Relaxed structures: Cd(0001) on YF3(111) (β-YF3 structure)

The metal film is strained to fit the substrate, and the learned potential PET-MAD placed it. DFT then relaxed the substrate's upper half and the film's two nearest planes, with the rest of the film rigid.

The strained film alone (60 Cd atoms), relaxed in r2SCAN+rVV10:
60
Lattice="2.4516 7.7232 0 -12.9627 7.7232 0 0 0 31.343" pbc="T T F"
Cd -3.914 10.042 17.239
Cd -1.231 2.315 17.265
Cd -3.819 3.861 17.295
Cd -6.414 5.404 17.261
Cd -1.276 5.399 17.266
Cd -9.009 6.947 17.321
Cd -3.868 6.947 17.307
Cd 1.271 6.944 17.278
Cd -11.601 8.493 17.296
Cd -6.463 8.492 17.278
Cd -1.319 8.49 17.314
Cd -9.052 10.038 17.259
Cd -11.644 11.578 17.254
Cd -6.505 11.579 17.283
Cd -9.099 13.121 17.281
Cd 0.445 2.384 20.032
Cd -2.148 3.923 20.042
Cd -4.744 5.466 20.039
Cd 0.397 5.467 20.027
Cd -7.335 7.011 20.033
Cd -9.927 8.561 20.047
Cd -4.788 8.559 20.027
Cd 0.352 8.559 20.033
Cd -7.382 10.1 20.035
Cd -2.247 10.101 20.034
Cd -9.975 11.646 20.036
Cd -4.833 11.643 20.039
Cd -7.429 13.186 20.044
Cd -10.021 14.735 20.038
Cd -2.195 7.011 20.058
Cd -1.231 2.335 22.7
Cd -3.823 3.879 22.7
Cd -6.416 5.424 22.7
Cd -1.278 5.424 22.7
Cd -9.008 6.969 22.7
Cd -3.87 6.969 22.7
Cd 1.268 6.969 22.7
Cd -11.601 8.513 22.7
Cd -6.463 8.513 22.7
Cd -1.325 8.513 22.7
Cd -9.055 10.058 22.7
Cd -3.917 10.058 22.7
Cd -11.648 11.603 22.7
Cd -6.51 11.603 22.7
Cd -9.102 13.147 22.7
Cd 0.482 2.335 25.485
Cd -2.111 3.879 25.485
Cd -4.703 5.424 25.485
Cd 0.435 5.424 25.485
Cd -7.296 6.969 25.485
Cd -2.158 6.969 25.485
Cd -9.888 8.513 25.485
Cd -4.75 8.513 25.485
Cd 0.388 8.513 25.485
Cd -7.343 10.058 25.485
Cd -2.205 10.058 25.485
Cd -9.935 11.603 25.485
Cd -4.797 11.603 25.485
Cd -7.39 13.147 25.485
Cd -9.982 14.692 25.485

The substrate's slab alone (72 F and 24 Y atoms), relaxed in r2SCAN+rVV10:
96
Lattice="2.4516 7.7232 0 -12.9627 7.7232 0 0 0 31.343" pbc="T T F"
F -8.694 6.795 5.5
F -0.987 6.795 5.5
F -11.909 9.052 5.818
F -4.202 9.052 5.818
F -0.97 3.662 6.091
F -3.184 5.338 6.112
F -6.226 11.386 6.091
F -8.44 13.062 6.112
Y -10.653 7.451 6.529
Y -2.945 7.451 6.529
F -8.822 8.984 6.56
F -1.115 8.984 6.56
F -5.092 3.462 6.693
F -10.348 11.185 6.693
Y -7.254 7.324 7.004
Y 0.453 7.324 7.004
Y -2.931 3.373 7.166
Y -8.186 11.096 7.166
F -1.231 1.601 7.388
F -5.026 6.955 7.369
F -6.487 9.325 7.388
F -10.282 14.678 7.369
Y 0.62 2.959 7.475
Y -4.636 10.682 7.475
F -6.847 5.274 7.773
F 0.86 5.274 7.773
F -9.194 6.739 8.098
F -1.487 6.739 8.098
F -10.951 8.944 8.188
F -3.244 8.944 8.188
F -1.248 3.982 8.595
F -6.503 11.705 8.595
F -3.597 4.926 8.676
F -8.853 12.649 8.676
F -3.288 2.166 9.217
F -6.89 7.483 9.17
F 0.817 7.483 9.17
F -8.543 9.89 9.217
F -5.745 3.548 9.325
F -11 11.271 9.325
Y -5.464 5.787 9.659
Y -10.72 13.51 9.659
F 0.08 1.859 9.787
F -5.176 9.582 9.787
F -11.321 7.111 9.885
F -3.614 7.111 9.885
Y -1.919 5.577 10.059
Y -7.174 13.301 10.059
Y -10.697 9.302 10.375
Y -2.99 9.302 10.375
F -7.43 5.317 10.629
F 0.277 5.317 10.629
F -8.992 7.761 10.596
F -1.285 7.761 10.596
Y -1.881 1.395 10.816
Y -7.136 9.118 10.816
F -1.584 3.598 11.156
F -6.84 11.321 11.156
F -4.062 4.945 11.255
F -5.725 7.387 11.299
F 1.982 7.387 11.299
F -9.317 12.669 11.255
F -9.019 9.959 11.784
F -1.312 9.959 11.784
F -11.381 10.891 11.873
F -3.674 10.891 11.873
F -9.351 5.908 12.283
F -1.644 5.908 12.283
F -11.125 8.141 12.361
F -3.418 8.141 12.361
F -0.513 1.879 12.712
F -5.769 9.602 12.712
Y -0.274 4.183 13.036
Y -5.529 11.906 13.036
F -6.135 5.537 13.074
F 1.572 5.537 13.074
F -7.584 7.918 13.117
F 0.124 7.918 13.117
Y -4.436 3.765 13.304
Y -9.691 11.488 13.304
Y -5.356 7.541 13.453
Y 2.351 7.541 13.453
F -2.274 3.677 13.788
F -7.53 11.401 13.788
F -3.791 5.882 13.887
Y -9.668 7.421 13.922
Y -1.961 7.421 13.922
F -9.046 13.605 13.887
F -9.432 9.53 14.356
F -1.725 9.53 14.356
F -11.64 11.208 14.4
F -3.933 11.208 14.4
F -8.424 5.815 14.663
F -0.717 5.815 14.663
F -11.624 8.066 14.96
F -3.917 8.066 14.96

The strained film alone (60 Cd atoms), relaxed in r2SCAN+rVV10:
60
Lattice="2.4516 7.7232 0 -12.9627 7.7232 0 0 0 31.343" pbc="T T F"
Cd -1.263 2.333 17.402
Cd -3.856 3.878 17.403
Cd -6.448 5.423 17.403
Cd -1.31 5.422 17.402
Cd -9.041 6.967 17.403
Cd -3.903 6.967 17.403
Cd 1.235 6.967 17.403
Cd -11.633 8.512 17.403
Cd -6.495 8.512 17.403
Cd -1.357 8.512 17.403
Cd -9.088 10.056 17.402
Cd -3.95 10.056 17.403
Cd -11.68 11.601 17.403
Cd -6.542 11.601 17.402
Cd -9.135 13.146 17.403
Cd 0.403 2.414 20.145
Cd -2.19 3.959 20.145
Cd -4.783 5.503 20.145
Cd 0.356 5.503 20.145
Cd -7.375 7.048 20.145
Cd -2.237 7.048 20.145
Cd -9.968 8.593 20.145
Cd -4.829 8.593 20.145
Cd 0.309 8.593 20.145
Cd -7.422 10.137 20.145
Cd -2.284 10.137 20.145
Cd -10.015 11.682 20.145
Cd -4.876 11.682 20.145
Cd -7.469 13.226 20.145
Cd -10.062 14.771 20.145
Cd -1.274 2.358 22.789
Cd -3.867 3.903 22.789
Cd -6.459 5.447 22.789
Cd -1.321 5.447 22.789
Cd -9.052 6.992 22.789
Cd -3.914 6.992 22.789
Cd 1.225 6.992 22.789
Cd -11.644 8.537 22.789
Cd -6.506 8.537 22.789
Cd -1.368 8.536 22.789
Cd -9.099 10.081 22.789
Cd -3.96 10.081 22.789
Cd -11.691 11.626 22.789
Cd -6.553 11.626 22.789
Cd -9.146 13.17 22.789
Cd 0.439 2.358 25.574
Cd -2.154 3.903 25.574
Cd -4.746 5.447 25.574
Cd 0.392 5.447 25.574
Cd -7.339 6.992 25.574
Cd -2.201 6.992 25.574
Cd -9.931 8.536 25.574
Cd -4.793 8.536 25.574
Cd 0.345 8.536 25.574
Cd -7.386 10.081 25.574
Cd -2.248 10.081 25.574
Cd -9.978 11.626 25.574
Cd -4.84 11.626 25.574
Cd -7.433 13.17 25.574
Cd -10.025 14.715 25.574
